Relaxed crystal structures

CaInO2 (R-3m), relaxed in r2SCAN:
{"group": "R-3m", "cell": {"a": 3.418, "c": 16.909}, "sites": [["Ca", "3a", 0, 0, 0], ["In", "3b", 0, 0, 0.5], ["O", "6c", 0, 0, 0.2538]]}

InSnO2 (I4mm), relaxed in r2SCAN:
{"group": "I4mm", "cell": {"a": 3.859, "c": 11.15}, "sites": [["In", "2a", 0, 0, 0.146], ["Sn", "2a", 0, 0, 0.8417], ["O", "4b", 0, 0.5, 0.2504]]}

HgInO2 (R-3m), relaxed in r2SCAN:
{"group": "R-3m", "cell": {"a": 3.286, "c": 20.395}, "sites": [["Hg", "3a", 0, 0, 0], ["In", "3b", 0, 0, 0.5], ["O", "6c", 0, 0, 0.1135]]}

In3O2 (P-3m1), relaxed in PBEsol:
{"group": "P-3m1", "cell": {"a": 3.265, "c": 9.741}, "sites": [["In", "1a", 0, 0, 0], ["In", "2d", "1/3", "2/3", 0.3423], ["O", "2d", "1/3", "2/3", 0.1135]]}

CuIn8O8 (Fm-3m), relaxed in r2SCAN:
{"group": "Fm-3m", "cell": {"a": 10.266}, "sites": [["Cu", "4a", 0, 0, 0], ["In", "24e", 0.2547, 0, 0], ["In", "8c", 0.25, 0.25, 0.25], ["O", "32f", 0.366, 0.366, 0.366]]}

In8GeO8 (Fm-3m), relaxed in PBEsol:
{"group": "Fm-3m", "cell": {"a": 10.491}, "sites": [["Ge", "4a", 0, 0, 0], ["In", "24e", 0.2646, 0, 0], ["In", "8c", 0.25, 0.25, 0.25], ["O", "32f", 0.3654, 0.3654, 0.3654]]}

In8SnO8 (Fm-3m), relaxed in r2SCAN:
{"group": "Fm-3m", "cell": {"a": 10.633}, "sites": [["Sn", "4a", 0, 0, 0], ["In", "24e", 0.2701, 0, 0], ["In", "8c", 0.25, 0.25, 0.25], ["O", "32f", 0.3649, 0.3649, 0.3649]]}

In7Si2O8 (Fm-3m), relaxed in PBEsol:
{"group": "Fm-3m", "cell": {"a": 10.33}, "sites": [["In", "4a", 0, 0, 0], ["In", "24e", 0.2706, 0, 0], ["Si", "8c", 0.25, 0.25, 0.25], ["O", "32f", 0.3429, 0.3429, 0.3429]]}

In8AsO8 (Fm-3m), relaxed in PBEsol:
{"group": "Fm-3m", "cell": {"a": 10.527}, "sites": [["As", "4a", 0, 0, 0], ["In", "24e", 0.2654, 0, 0], ["In", "8c", 0.25, 0.25, 0.25], ["O", "32f", 0.3651, 0.3651, 0.3651]]}

PbIn8O8 (Fm-3m), relaxed in r2SCAN:
{"group": "Fm-3m", "cell": {"a": 10.699}, "sites": [["Pb", "4a", 0, 0, 0], ["In", "24e", 0.2723, 0, 0], ["In", "8c", 0.25, 0.25, 0.25], ["O", "32f", 0.3647, 0.3647, 0.3647]]}

In9O8 (Fm-3m), relaxed in r2SCAN:
{"group": "Fm-3m", "cell": {"a": 10.583}, "sites": [["In", "4a", 0, 0, 0], ["In", "24e", 0.2681, 0, 0], ["In", "8c", 0.25, 0.25, 0.25], ["O", "32f", 0.365, 0.365, 0.365]]}

PbIn8O8 (Fm-3m), relaxed in PBEsol:
{"group": "Fm-3m", "cell": {"a": 10.666}, "sites": [["Pb", "4a", 0, 0, 0], ["In", "24e", 0.2722, 0, 0], ["In", "8c", 0.25, 0.25, 0.25], ["O", "32f", 0.3651, 0.3651, 0.3651]]}
